Relaxed structures from a DFT study of the reaction O-Hf(NEtMe)3* + H → O-Hf(NEtMe)2(NMeCHMe)* + H2 (hydrogen abstraction by a radical; following O-H* + Hf(NEtMe)4 → O-Hf(NEtMe)3* + HNEtMe; the grafted Hf is bonded to one O and one OH of the surface) on α-cristobalite SiO2(101) with 4.9 single silanols per nm²

They can include metastable forms and reference structures, such as a clean host or a free molecule. Learned potentials proposed many of the starting structures, and made any amorphous part.

A slab (C9H39HfN3O64Si32), relaxed in r2SCAN+rVV10 with the first 40 atoms held:
148
Lattice="12.8567 0 0 -2.0524 12.6918 0 0 0 25" pbc="T T F"
H 7.08 2.814 6
H 3.353 5.987 6
H -0.375 9.16 6
H 8.755 12.333 6
H 1.73 0.184 6.474
H 10.859 3.357 6.474
H 7.132 6.53 6.474
H 3.405 9.703 6.474
O 5.86 1.102 7.332
O 2.133 4.275 7.332
O 11.262 7.448 7.332
O 7.535 10.621 7.332
Si 6.589 2.542 7.355
Si 2.862 5.715 7.355
Si -0.866 8.888 7.355
Si 8.264 12.061 7.355
Si 2.254 0.295 7.843
O 9.267 0.518 7.774
Si 11.383 3.467 7.843
O 5.539 3.691 7.774
Si 7.656 6.64 7.843
O 1.812 6.864 7.774
Si 3.929 9.813 7.843
O 10.941 10.037 7.774
O 0 2.816 7.898
O 9.129 5.989 7.898
O 5.402 9.162 7.898
O 1.675 12.335 7.898
Si 5.232 0.017 8.345
O 2.383 1.84 8.29
Si 1.505 3.19 8.345
O 11.512 5.013 8.29
Si 10.634 6.363 8.345
O 7.785 8.186 8.29
Si 6.907 9.536 8.345
O 4.058 11.358 8.29
O 7.806 2.577 8.414
O 4.078 5.75 8.414
O 0.351 8.923 8.414
O 9.481 12.096 8.414
Si 9.107 1.72 8.852
O 10.407 2.676 8.864
Si 5.379 4.892 8.852
O 6.68 5.85 8.863
Si 1.65 8.063 8.851
O 2.952 9.02 8.863
Si 10.781 11.238 8.853
O -0.776 12.196 8.863
O 5.219 0.686 9.812
O 1.527 3.822 9.828
O 10.656 7.001 9.825
O 6.909 10.181 9.827
O 5.2 4.315 10.349
O 1.467 7.454 10.336
O 8.929 1.144 10.353
O 10.592 10.665 10.351
O 9.204 5.331 11.238
O 5.472 8.509 11.245
O 1.724 11.709 11.215
Si 4.545 0.439 11.256
O 0.079 2.159 11.255
Si 0.863 3.579 11.273
Si 9.987 6.75 11.265
Si 6.259 9.921 11.276
O 3.552 1.645 11.65
O -0.16 4.789 11.598
O 8.961 7.949 11.601
O 5.233 11.111 11.662
Si 9.412 1.355 11.886
Si 5.671 4.531 11.884
Si 1.939 7.692 11.867
Si 11.086 10.856 11.884
O 7.14 3.911 12.144
O 3.408 7.076 12.138
O -0.303 10.24 12.115
O 10.877 0.742 12.15
O 2.067 9.261 12.188
O 5.754 0.462 12.336
O 9.519 2.917 12.27
O 5.802 6.097 12.252
O -1.663 12.419 12.278
Si 12.428 1.113 12.391
O 2.006 3.606 12.412
Si 8.686 4.295 12.379
O 11.144 6.771 12.395
Si 4.952 7.462 12.377
O 7.429 9.946 12.393
Si 1.249 10.648 12.363
Si -0.382 5.916 12.742
Si 8.749 9.079 12.744
Si 5.006 12.301 12.725
O 8.35 0.569 12.829
Si 3.34 2.77 12.811
O 4.615 3.772 12.837
O 0.882 6.921 12.825
O 10.025 10.064 12.82
O 8.913 4.979 13.843
O 5.174 8.136 13.846
O 1.573 11.288 13.784
O -0.205 1.789 13.859
H 0.697 1.755 14.207
H 6.101 1.801 14.203
H 9.821 4.945 14.174
O -0.723 5.2 14.166
H 6.086 8.125 14.168
O 8.4 8.368 14.169
O 4.609 11.695 14.206
O 3.033 2.128 14.251
H -0.324 4.338 14.331
H 8.773 7.495 14.329
H 4.972 10.846 14.488
H 2.573 8.655 14.785
H 3.742 1.748 14.874
H -1.077 10.325 15.066
H -0.274 12.684 15.07
C 6.064 1.905 15.285
H 10.449 11.474 15.258
H 5.9 2.971 15.487
Hf 2.44 11.769 15.504
H 7.05 1.638 15.691
C -1.513 11.07 15.736
C 2.268 8.502 15.823
N 4.991 1.094 15.861
H 2.111 7.432 15.965
H 1.31 9.006 15.983
C -0.507 12.181 16.015
H 4.275 8.485 16.593
N 3.552 10.453 16.589
N 0.743 11.72 16.609
H 1.084 0.251 16.666
H 11.031 10.566 16.651
H 3.945 3.442 16.835
C 3.333 9.03 16.767
H 2.738 2.183 17.11
H 5.595 10.448 17.164
H 4.799 12.026 17.23
C 4.771 1.483 17.269
C 3.709 2.561 17.435
C 4.646 10.955 17.398
H 5.725 1.825 17.692
H 3.046 8.821 17.812
H 4.476 0.61 17.862
C 0.592 11.288 17.981
H -0.103 10.444 18.086
H 1.555 10.968 18.383
H 3.627 2.87 18.48
H 4.461 10.811 18.474
H 0.212 12.103 18.618

A slab (C9H39HfN3O64Si32), relaxed in r2SCAN+rVV10 with the first 40 atoms held:
148
Lattice="12.8567 0 0 -2.0524 12.6918 0 0 0 25" pbc="T T F"
H 7.08 2.814 6
H 3.353 5.987 6
H -0.375 9.16 6
H 8.755 12.333 6
H 1.73 0.184 6.474
H 10.859 3.357 6.474
H 7.132 6.53 6.474
H 3.405 9.703 6.474
O 5.86 1.102 7.332
O 2.133 4.275 7.332
O 11.262 7.448 7.332
O 7.535 10.621 7.332
Si 6.589 2.542 7.355
Si 2.862 5.715 7.355
Si -0.866 8.888 7.355
Si 8.264 12.061 7.355
Si 2.254 0.295 7.843
O 9.267 0.518 7.774
Si 11.383 3.467 7.843
O 5.539 3.691 7.774
Si 7.656 6.64 7.843
O 1.812 6.864 7.774
Si 3.929 9.813 7.843
O 10.941 10.037 7.774
O 0 2.816 7.898
O 9.129 5.989 7.898
O 5.402 9.162 7.898
O 1.675 12.335 7.898
Si 5.232 0.017 8.345
O 2.383 1.84 8.29
Si 1.505 3.19 8.345
O 11.512 5.013 8.29
Si 10.634 6.363 8.345
O 7.785 8.186 8.29
Si 6.907 9.536 8.345
O 4.058 11.358 8.29
O 7.806 2.577 8.414
O 4.078 5.75 8.414
O 0.351 8.923 8.414
O 9.481 12.096 8.414
Si 9.106 1.719 8.853
O 10.407 2.676 8.864
Si 5.379 4.892 8.852
O 6.68 5.849 8.863
Si 1.651 8.064 8.853
O 2.952 9.021 8.863
Si 10.78 11.238 8.852
O -0.776 12.195 8.863
O 5.22 0.686 9.811
O 1.526 3.82 9.829
O 10.657 6.999 9.826
O 6.914 10.185 9.824
O 1.47 7.468 10.344
O 10.583 10.662 10.348
O 8.926 1.144 10.355
O 5.199 4.319 10.351
O 9.212 5.324 11.241
O 5.478 8.503 11.229
O 1.727 11.704 11.209
Si 4.547 0.435 11.254
O 0.072 2.16 11.258
Si 0.862 3.577 11.275
Si 9.989 6.746 11.266
Si 6.26 9.919 11.27
O 3.553 1.641 11.646
O -0.156 4.791 11.6
O 8.96 7.944 11.601
O 5.229 11.104 11.65
Si 9.404 1.348 11.891
Si 5.67 4.532 11.886
Si 1.94 7.702 11.878
Si 11.079 10.853 11.88
O 7.139 3.916 12.145
O 3.411 7.088 12.146
O -0.309 10.236 12.101
O 10.871 0.738 12.153
O 2.063 9.268 12.218
O 5.756 0.459 12.334
O 9.511 2.91 12.279
O 5.797 6.098 12.259
O -1.668 12.417 12.27
Si 12.423 1.109 12.391
O 2.007 3.601 12.413
Si 8.686 4.293 12.383
O 11.147 6.772 12.396
Si 4.958 7.47 12.373
O 7.428 9.943 12.388
Si 1.237 10.656 12.362
Si -0.38 5.917 12.744
Si 8.747 9.075 12.742
Si 5 12.286 12.724
O 8.344 0.555 12.83
Si 3.342 2.765 12.807
O 4.616 3.768 12.838
O 0.885 6.921 12.83
O 10.022 10.061 12.82
O 8.913 4.981 13.845
O 5.194 8.165 13.831
O 1.534 11.318 13.778
O -0.208 1.779 13.861
H 6.109 8.153 14.149
H 0.698 1.75 14.201
O 3.028 2.122 14.246
H 9.82 4.945 14.178
O -0.724 5.202 14.169
O 8.392 8.363 14.165
O 4.604 11.656 14.194
H 6.115 1.701 14.262
H -0.309 4.352 14.348
H 8.758 7.485 14.323
H 4.878 10.754 14.405
H 3.721 1.722 14.86
H -1.16 10.43 15.052
H 1.804 0.062 15.183
C 6.047 1.839 15.339
H 10.427 11.641 15.283
H 5.866 2.908 15.499
Hf 2.4 11.72 15.52
H 1.87 9.03 15.59
H 3.429 8.206 15.699
H 7.024 1.6 15.781
C -1.565 11.165 15.75
N 4.971 1.03 15.914
C -0.503 12.203 16.096
C 2.771 8.92 16.207
N 3.424 10.209 16.408
H 10.939 10.634 16.636
N 0.724 11.64 16.648
H 5.389 9.505 16.663
H 5.434 12.043 16.672
H 1.131 0.252 16.797
H 4.024 3.481 16.768
H 2.725 2.314 17.023
H 2.451 8.479 17.162
C 4.629 10.099 17.201
C 4.7 1.482 17.295
C 3.706 2.633 17.378
C 5.2 11.459 17.565
H 5.651 1.776 17.759
H 4.314 0.647 17.888
H -0.171 10.306 18.044
C 0.562 11.122 17.989
H 4.415 9.533 18.122
H 6.117 11.351 18.145
H 4.485 12.028 18.165
H 3.603 2.978 18.409
H 1.513 10.736 18.359
H 0.223 11.909 18.682

A slab (C9H39HfN3O64Si32), relaxed in r2SCAN+rVV10 with the first 40 atoms held:
148
Lattice="12.8567 0 0 -2.0524 12.6918 0 0 0 25" pbc="T T F"
H 7.08 2.814 6
H 3.353 5.987 6
H -0.375 9.16 6
H 8.755 12.333 6
H 1.73 0.184 6.474
H 10.859 3.357 6.474
H 7.132 6.53 6.474
H 3.405 9.703 6.474
O 5.86 1.102 7.332
O 2.133 4.275 7.332
O 11.262 7.448 7.332
O 7.535 10.621 7.332
Si 6.589 2.542 7.355
Si 2.862 5.715 7.355
Si -0.866 8.888 7.355
Si 8.264 12.061 7.355
Si 2.254 0.295 7.843
O 9.267 0.518 7.774
Si 11.383 3.467 7.843
O 5.539 3.691 7.774
Si 7.656 6.64 7.843
O 1.812 6.864 7.774
Si 3.929 9.813 7.843
O 10.941 10.037 7.774
O 0 2.816 7.898
O 9.129 5.989 7.898
O 5.402 9.162 7.898
O 1.675 12.335 7.898
Si 5.232 0.017 8.345
O 2.383 1.84 8.29
Si 1.505 3.19 8.345
O 11.512 5.013 8.29
Si 10.634 6.363 8.345
O 7.785 8.186 8.29
Si 6.907 9.536 8.345
O 4.058 11.358 8.29
O 7.806 2.577 8.414
O 4.078 5.75 8.414
O 0.351 8.923 8.414
O 9.481 12.096 8.414
Si 9.107 1.72 8.851
O 10.407 2.676 8.864
Si 5.379 4.893 8.851
O 6.68 5.85 8.863
Si 1.65 8.063 8.851
O 2.952 9.02 8.863
Si 10.781 11.238 8.853
O -0.776 12.196 8.863
O 5.219 0.687 9.811
O 1.529 3.817 9.831
O 10.657 7.001 9.825
O 6.912 10.18 9.828
O 1.46 7.457 10.336
O 8.927 1.144 10.353
O 5.202 4.319 10.351
O 10.592 10.664 10.35
O 9.21 5.326 11.238
O 5.477 8.505 11.244
O 1.733 11.701 11.212
Si 4.548 0.434 11.255
O 0.079 2.153 11.258
Si 0.866 3.572 11.277
Si 9.99 6.746 11.265
Si 6.263 9.917 11.277
O -0.156 4.783 11.601
O 8.962 7.944 11.604
O 3.552 1.637 11.651
O 5.235 11.107 11.659
Si 9.411 1.351 11.886
Si 5.674 4.532 11.885
Si 1.939 7.687 11.866
Si 11.088 10.852 11.883
O 10.875 0.735 12.146
O 7.143 3.913 12.144
O 3.409 7.065 12.119
O -0.299 10.237 12.11
O 2.071 9.254 12.198
O 5.759 0.463 12.333
O 9.52 2.913 12.273
O 5.803 6.098 12.261
O -1.662 12.415 12.28
Si 12.426 1.106 12.392
O 2.007 3.595 12.418
Si 8.689 4.292 12.379
O 11.148 6.768 12.394
Si 4.948 7.461 12.374
O 7.431 9.941 12.395
Si 1.253 10.643 12.36
Si -0.38 5.912 12.743
Si 8.753 9.074 12.747
Si 5.007 12.296 12.723
O 8.351 0.564 12.828
Si 3.346 2.765 12.812
O 4.619 3.769 12.835
O 0.886 6.914 12.826
O 10.029 10.06 12.82
O 8.916 4.978 13.843
O 5.141 8.143 13.843
O 1.573 11.287 13.78
O -0.215 1.779 13.862
H 0.683 1.734 14.22
H 6.147 1.819 14.191
H 9.825 4.942 14.175
O -0.725 5.199 14.169
H 6.044 8.146 14.188
O 8.411 8.366 14.174
O 4.61 11.686 14.2
O 3.053 2.122 14.256
H -0.31 4.349 14.349
H 8.77 7.485 14.327
H 4.891 10.793 14.441
H 3.773 1.762 14.87
H -0.29 12.642 15.044
H -1.062 10.277 15.124
C 6.123 1.913 15.275
H 10.45 11.414 15.295
H 5.962 2.977 15.489
Hf 2.449 11.793 15.488
H 7.114 1.642 15.665
H 6.258 10.093 15.828
C -1.501 11.037 15.775
N 5.06 1.093 15.856
C -0.506 12.169 16.008
H 3.606 8.285 16.146
H 1.99 8.988 16.141
N 3.511 10.388 16.498
H 1.081 0.253 16.639
C 2.973 9.043 16.62
N 0.756 11.743 16.604
H 11.06 10.557 16.709
C 5.939 9.828 16.841
H 4.021 3.433 16.87
H 5.746 8.755 16.865
H 2.815 2.168 17.123
H 4.95 11.697 17.233
C 4.849 1.467 17.269
C 4.712 10.626 17.28
C 3.786 2.541 17.455
H 6.783 10.031 17.503
H 5.806 1.805 17.69
H 2.836 8.765 17.676
H 4.56 0.587 17.855
C 0.626 11.371 17.996
H -0.07 10.537 18.148
H 4.511 10.4 18.341
H 1.595 11.062 18.395
H 3.704 2.833 18.504
H 0.263 12.215 18.604

A slab (C9H39HfN3O64Si32), relaxed in r2SCAN+rVV10 with the first 40 atoms held:
148
Lattice="12.8567 0 0 -2.0524 12.6918 0 0 0 25" pbc="T T F"
H 7.08 2.814 6
H 3.353 5.987 6
H -0.375 9.16 6
H 8.755 12.333 6
H 1.73 0.184 6.474
H 10.859 3.357 6.474
H 7.132 6.53 6.474
H 3.405 9.703 6.474
O 5.86 1.102 7.332
O 2.133 4.275 7.332
O 11.262 7.448 7.332
O 7.535 10.621 7.332
Si 6.589 2.542 7.355
Si 2.862 5.715 7.355
Si -0.866 8.888 7.355
Si 8.264 12.061 7.355
Si 2.254 0.294 7.843
O 9.266 0.518 7.774
Si 11.383 3.467 7.843
O 5.539 3.691 7.774
Si 7.656 6.64 7.843
O 1.812 6.864 7.774
Si 3.929 9.813 7.843
O 10.942 10.037 7.774
O 0 2.816 7.898
O 9.129 5.989 7.898
O 5.402 9.162 7.898
O 1.675 12.335 7.898
Si 5.232 0.017 8.345
O 2.383 1.84 8.29
Si 1.505 3.19 8.345
O 11.512 5.013 8.29
Si 10.634 6.363 8.345
O 7.785 8.186 8.29
Si 6.907 9.536 8.345
O 4.058 11.358 8.29
O 7.806 2.577 8.414
O 4.078 5.75 8.414
O 0.351 8.923 8.414
O 9.48 12.096 8.414
Si 9.107 1.719 8.853
O 10.407 2.677 8.865
Si 5.378 4.892 8.853
O 6.68 5.85 8.863
Si 1.651 8.063 8.852
O 2.952 9.021 8.863
Si 10.78 11.238 8.852
O -0.776 12.194 8.864
O 5.221 0.68 9.814
O 1.523 3.826 9.826
O 10.657 7.004 9.824
O 6.91 10.188 9.824
O 1.47 7.459 10.339
O 10.58 10.657 10.345
O 8.939 1.144 10.358
O 5.2 4.318 10.351
O 9.202 5.338 11.239
O 5.465 8.518 11.233
O 1.716 11.722 11.232
Si 4.541 0.45 11.259
O 0.074 2.171 11.265
Si 0.86 3.59 11.273
Si 9.984 6.757 11.262
Si 6.253 9.93 11.27
O 3.552 1.664 11.634
O -0.162 4.803 11.594
O 8.958 7.958 11.593
O 5.228 11.122 11.652
Si 9.412 1.359 11.893
Si 5.669 4.537 11.887
Si 1.939 7.701 11.871
Si 11.078 10.854 11.875
O 3.408 7.087 12.15
O -0.313 10.231 12.097
O 10.877 0.753 12.178
O 7.138 3.922 12.15
O 5.799 6.107 12.247
O 2.065 9.271 12.193
O 5.748 0.476 12.344
O 9.514 2.924 12.271
O -1.664 12.419 12.255
Si 12.435 1.115 12.398
O 2.007 3.627 12.407
Si 8.684 4.303 12.381
O 11.139 6.781 12.396
Si 4.954 7.474 12.371
O 7.421 9.95 12.39
Si 1.232 10.65 12.364
Si -0.385 5.928 12.74
Si 8.743 9.085 12.739
Si 4.999 12.307 12.722
O 8.344 0.573 12.831
Si 3.335 2.78 12.806
O 4.615 3.779 12.842
O 0.879 6.932 12.827
O 10.017 10.072 12.821
O 8.917 4.989 13.844
O 5.194 8.16 13.834
O 1.525 11.275 13.798
O -0.167 1.767 13.87
H 6.11 8.15 14.144
H 0.754 1.772 14.173
O 3.021 2.127 14.236
H 9.827 4.954 14.17
O -0.729 5.214 14.165
O 8.393 8.366 14.16
O 4.606 11.676 14.196
H 8.76 7.488 14.312
H 6.253 1.635 14.368
H -0.294 4.377 14.358
H 4.911 10.784 14.41
H 3.748 1.684 14.821
H -1.061 10.391 15.029
H 1.88 0.026 15.292
H 10.518 11.582 15.308
C 6.065 1.774 15.431
Hf 2.429 11.681 15.517
H 5.935 2.853 15.583
N 4.853 1.057 15.848
H 2.076 8.869 15.805
C -1.477 11.087 15.76
H 3.699 8.185 15.941
H 6.966 1.468 15.976
C -0.425 12.111 16.17
C 2.998 8.895 16.398
N 3.546 10.244 16.415
H 5.569 9.678 16.532
H 11.022 10.51 16.614
N 0.805 11.524 16.697
H 1.202 0.116 16.91
H 5.224 11.371 16.889
H 4.332 2.72 17.025
C 4.852 10.35 17.038
C 4.336 1.624 17.109
H 3.298 1.31 17.231
H 2.738 8.532 17.4
H -0.094 10.125 18.02
C 0.641 10.94 18.01
C 5.134 1.207 18.338
H 6.184 1.493 18.251
H 1.592 10.536 18.358
H 5.085 0.122 18.469
C 4.866 10.037 18.532
H 4.575 9.005 18.728
H 0.303 11.692 18.739
H 5.867 10.184 18.942
H 4.176 10.694 19.067
H 4.735 1.673 19.242

A slab (C9H39HfN3O64Si32), relaxed in r2SCAN+rVV10 with the first 40 atoms held:
148
Lattice="12.8567 0 0 -2.0524 12.6918 0 0 0 27.5" pbc="T T F"
H 7.08 2.814 6
H 3.353 5.987 6
H -0.375 9.16 6
H 8.755 12.333 6
H 1.73 0.184 6.474
H 10.859 3.357 6.474
H 7.132 6.53 6.474
H 3.405 9.703 6.474
O 5.86 1.102 7.332
O 2.133 4.275 7.332
O 11.262 7.448 7.332
O 7.535 10.621 7.332
Si 6.589 2.542 7.355
Si 2.862 5.715 7.355
Si -0.866 8.888 7.355
Si 8.264 12.061 7.355
Si 2.254 0.295 7.843
O 9.267 0.518 7.773
Si 11.383 3.467 7.843
O 5.539 3.691 7.773
Si 7.656 6.64 7.843
O 1.812 6.864 7.773
Si 3.929 9.813 7.843
O 10.941 10.037 7.773
O 0 2.816 7.898
O 9.129 5.989 7.898
O 5.402 9.162 7.898
O 1.675 12.335 7.898
Si 5.232 0.017 8.345
O 2.383 1.84 8.29
Si 1.505 3.19 8.345
O 11.512 5.013 8.29
Si 10.634 6.363 8.345
O 7.785 8.186 8.29
Si 6.907 9.536 8.345
O 4.058 11.358 8.29
O 7.806 2.577 8.414
O 4.078 5.75 8.414
O 0.351 8.923 8.414
O 9.481 12.096 8.414
Si 9.107 1.72 8.851
O 10.407 2.677 8.865
Si 5.378 4.892 8.852
O 6.68 5.849 8.863
Si 1.651 8.062 8.851
O 2.952 9.021 8.863
Si 10.781 11.238 8.853
O -0.776 12.196 8.863
O 5.22 0.686 9.812
O 1.526 3.822 9.828
O 10.656 7 9.826
O 6.91 10.182 9.827
O 5.198 4.317 10.35
O 1.468 7.453 10.335
O 8.929 1.144 10.353
O 10.593 10.664 10.351
O 9.202 5.331 11.24
O 5.47 8.51 11.244
O 1.72 11.712 11.216
Si 4.544 0.44 11.255
O 0.076 2.161 11.256
Si 0.861 3.58 11.273
Si 9.986 6.749 11.266
Si 6.258 9.922 11.276
O 3.553 1.649 11.648
O -0.161 4.791 11.597
O 8.961 7.951 11.6
O 5.233 11.112 11.659
Si 9.41 1.355 11.886
Si 5.669 4.533 11.884
Si 1.938 7.693 11.867
Si 11.085 10.857 11.884
O 7.137 3.911 12.143
O 3.407 7.079 12.144
O -0.304 10.242 12.119
O 10.875 0.743 12.153
O 2.067 9.264 12.185
O 5.752 0.462 12.337
O 9.516 2.918 12.271
O 5.801 6.1 12.251
O -1.664 12.421 12.275
Si 12.427 1.114 12.392
O 2.004 3.608 12.412
Si 8.682 4.295 12.379
O 11.141 6.769 12.399
Si 4.951 7.465 12.378
O 7.427 9.946 12.392
Si 1.248 10.65 12.363
Si -0.382 5.917 12.743
Si 8.749 9.08 12.743
Si 5.004 12.3 12.725
O 8.348 0.569 12.828
Si 3.339 2.773 12.81
O 4.613 3.776 12.838
O 0.88 6.924 12.824
O 10.024 10.066 12.82
O 8.906 4.978 13.845
O 5.175 8.141 13.847
O 1.574 11.287 13.785
O -0.206 1.787 13.86
H 0.698 1.755 14.205
H 6.106 1.792 14.208
O 3.03 2.129 14.249
H 9.812 4.939 14.181
O -0.715 5.201 14.169
H 6.087 8.132 14.167
O 8.4 8.368 14.168
O 4.609 11.692 14.205
H -0.312 4.341 14.334
H 8.775 7.496 14.329
H 4.967 10.84 14.484
H 2.577 8.656 14.779
H 3.739 1.747 14.87
H -1.08 10.327 15.067
H -0.273 12.685 15.072
C 6.064 1.9 15.29
H 10.448 11.48 15.255
H 5.899 2.967 15.487
Hf 2.439 11.766 15.506
H 7.048 1.635 15.7
C -1.516 11.074 15.735
C 2.271 8.498 15.817
N 4.989 1.09 15.864
H 2.117 7.427 15.955
H 1.312 9 15.977
C -0.508 12.182 16.016
H 4.275 8.48 16.592
N 3.552 10.449 16.589
H 11.025 10.57 16.65
N 0.741 11.717 16.61
H 1.085 0.251 16.668
H 3.957 3.454 16.827
C 3.334 9.025 16.764
H 2.736 2.207 17.09
H 5.593 10.446 17.173
H 4.793 12.022 17.242
C 4.761 1.487 17.269
C 3.708 2.574 17.424
C 4.642 10.95 17.405
H 5.716 1.823 17.697
H 3.044 8.816 17.808
H 4.455 0.619 17.862
C 0.589 11.285 17.982
H -0.112 10.446 18.087
H 1.551 10.958 18.382
H 3.62 2.885 18.468
H 4.452 10.802 18.479
H 0.215 12.101 18.62

A slab (C9H38HfN3O64Si32, net moment 1 μB), relaxed in r2SCAN+rVV10 with the first 40 atoms held:
147
Lattice="12.8567 0 0 -2.0524 12.6918 0 0 0 27.5" pbc="T T F"
H 7.08 2.814 6
H 3.353 5.987 6
H -0.375 9.16 6
H 8.755 12.333 6
H 1.73 0.184 6.474
H 10.859 3.357 6.474
H 7.132 6.53 6.474
H 3.405 9.703 6.474
O 5.86 1.102 7.332
O 2.133 4.275 7.332
O 11.262 7.448 7.332
O 7.535 10.621 7.332
Si 6.589 2.542 7.355
Si 2.862 5.715 7.355
Si -0.866 8.888 7.355
Si 8.264 12.061 7.355
Si 2.254 0.295 7.843
O 9.267 0.518 7.773
Si 11.383 3.467 7.843
O 5.539 3.691 7.773
Si 7.656 6.64 7.843
O 1.812 6.864 7.773
Si 3.929 9.813 7.843
O 10.941 10.037 7.773
O 0 2.816 7.898
O 9.129 5.989 7.898
O 5.402 9.162 7.898
O 1.675 12.335 7.898
Si 5.232 0.017 8.345
O 2.383 1.84 8.29
Si 1.505 3.19 8.345
O 11.512 5.013 8.29
Si 10.634 6.363 8.345
O 7.785 8.186 8.29
Si 6.907 9.536 8.345
O 4.058 11.358 8.29
O 7.806 2.577 8.414
O 4.078 5.75 8.414
O 0.351 8.923 8.414
O 9.481 12.096 8.414
Si 1.651 8.062 8.849
Si 9.105 1.72 8.851
O 10.407 2.675 8.865
Si 5.379 4.892 8.851
O 6.68 5.85 8.862
O 2.951 9.021 8.863
Si 10.781 11.238 8.855
O -0.776 12.195 8.863
O 5.235 0.696 9.807
O 1.522 3.815 9.83
O 10.66 7 9.826
O 6.906 10.184 9.827
O 8.912 1.142 10.35
O 5.205 4.316 10.349
O 1.472 7.439 10.328
O 10.59 10.669 10.355
Si 4.544 0.451 11.243
O 9.206 5.34 11.248
O 1.721 11.723 11.172
O 0.059 2.178 11.283
Si 0.863 3.586 11.281
Si 9.994 6.755 11.269
O 5.481 8.515 11.256
Si 6.266 9.928 11.282
O 3.552 1.658 11.63
O -0.15 4.808 11.596
O 8.977 7.964 11.602
O 5.237 11.114 11.674
Si 9.404 1.352 11.878
Si 5.677 4.533 11.883
Si 1.946 7.694 11.856
Si 11.091 10.866 11.887
O 10.866 0.725 12.122
O 7.145 3.913 12.145
O 3.414 7.082 12.143
O 2.077 9.27 12.14
O -0.294 10.256 12.107
O 5.808 6.1 12.249
O 5.742 0.463 12.341
O 9.524 2.915 12.26
Si 1.263 10.657 12.319
O -1.664 12.43 12.278
Si 12.41 1.114 12.401
O 2.014 3.619 12.41
Si 8.692 4.293 12.38
O 11.147 6.776 12.404
Si 4.959 7.464 12.383
O 7.443 9.958 12.392
Si -0.372 5.928 12.745
Si 8.762 9.091 12.747
Si 4.997 12.309 12.729
O 8.341 0.578 12.831
Si 3.343 2.774 12.804
O 4.621 3.775 12.834
O 0.887 6.942 12.824
O 10.04 10.075 12.838
O 1.63 11.3 13.728
O -0.26 1.773 13.876
O 8.921 4.964 13.85
O 5.179 8.131 13.856
O 3.05 2.12 14.235
H 9.83 4.927 14.18
O -0.698 5.209 14.171
H 6.093 8.122 14.174
O 8.407 8.375 14.169
O 4.595 11.705 14.216
H 6.163 1.834 14.264
H -0.274 4.36 14.343
H 8.786 7.505 14.331
H 0.532 1.53 14.378
H 4.997 10.878 14.509
H -0.461 12.293 14.641
H 2.593 8.728 14.733
H 3.757 1.753 14.856
C 6.068 1.948 15.342
H 5.857 3.009 15.524
Hf 2.427 11.808 15.458
H 10.144 12.14 15.507
C 2.209 8.558 15.742
C -0.598 12.123 15.703
H 7.04 1.717 15.8
H 1.24 9.06 15.836
N 4.999 1.101 15.867
H 2.041 7.487 15.852
H 10.756 10.644 16.209
C 10.9 11.738 16.182
N 0.56 11.808 16.385
N 3.434 10.493 16.642
H 4.149 8.522 16.662
C 3.199 9.066 16.775
H 3.794 3.382 16.851
H 2.638 2.056 17.009
H 10.679 12.107 17.187
C 4.692 1.452 17.267
C 3.568 2.469 17.406
H 5.427 10.452 17.365
H 4.647 12.039 17.401
C 4.47 10.968 17.538
H 5.607 1.824 17.747
H 4.414 0.551 17.83
H 2.834 8.84 17.791
C 0.397 11.47 17.792
H -0.32 10.655 17.936
H 1.354 11.147 18.206
H 0.044 12.331 18.376
H 3.414 2.735 18.454
H 4.205 10.807 18.594
